Relaxed crystal structures

Ti2TcPt (Fm-3m), relaxed in r2SCAN:
{"group": "Fm-3m", "cell": {"a": 6.22}, "sites": [["Ti", "8c", 0.25, 0.25, 0.25], ["Tc", "4a", 0, 0, 0], ["Pt", "4b", 0.5, 0.5, 0.5]]}

Ti2TcIn (Fm-3m), relaxed in r2SCAN:
{"group": "Fm-3m", "cell": {"a": 6.433}, "sites": [["Ti", "8c", 0.25, 0.25, 0.25], ["Tc", "4a", 0, 0, 0], ["In", "4b", 0.5, 0.5, 0.5]]}

Ti2TcSi (Fm-3m), relaxed in r2SCAN:
{"group": "Fm-3m", "cell": {"a": 6.142}, "sites": [["Ti", "8c", 0.25, 0.25, 0.25], ["Tc", "4a", 0, 0, 0], ["Si", "4b", 0.5, 0.5, 0.5]]}

Ti2TcZn (Fm-3m), relaxed in r2SCAN:
{"group": "Fm-3m", "cell": {"a": 6.216}, "sites": [["Ti", "8c", 0.25, 0.25, 0.25], ["Tc", "4a", 0, 0, 0], ["Zn", "4b", 0.5, 0.5, 0.5]]}

Ti3Tc (Fm-3m), relaxed in r2SCAN:
{"group": "Fm-3m", "cell": {"a": 6.345}, "sites": [["Ti", "8c", 0.25, 0.25, 0.25], ["Tc", "4a", 0, 0, 0], ["Ti", "4b", 0.5, 0.5, 0.5]]}

Ti3Tc (Fm-3m), no spin, relaxed in r2SCAN:
{"group": "Fm-3m", "cell": {"a": 6.316}, "sites": [["Ti", "8c", 0.25, 0.25, 0.25], ["Tc", "4a", 0, 0, 0], ["Ti", "4b", 0.5, 0.5, 0.5]]}

MgTi2Tc (Fm-3m), relaxed in r2SCAN:
{"group": "Fm-3m", "cell": {"a": 6.376}, "sites": [["Ti", "8c", 0.25, 0.25, 0.25], ["Tc", "4a", 0, 0, 0], ["Mg", "4b", 0.5, 0.5, 0.5]]}

Ti2TcAu (Fm-3m), relaxed in r2SCAN:
{"group": "Fm-3m", "cell": {"a": 6.315}, "sites": [["Ti", "8c", 0.25, 0.25, 0.25], ["Tc", "4a", 0, 0, 0], ["Au", "4b", 0.5, 0.5, 0.5]]}

Ti2TcCu (Fm-3m), relaxed in r2SCAN:
{"group": "Fm-3m", "cell": {"a": 6.145}, "sites": [["Ti", "8c", 0.25, 0.25, 0.25], ["Tc", "4a", 0, 0, 0], ["Cu", "4b", 0.5, 0.5, 0.5]]}

Ti2TcGa (Fm-3m), relaxed in r2SCAN:
{"group": "Fm-3m", "cell": {"a": 6.231}, "sites": [["Ti", "8c", 0.25, 0.25, 0.25], ["Tc", "4a", 0, 0, 0], ["Ga", "4b", 0.5, 0.5, 0.5]]}
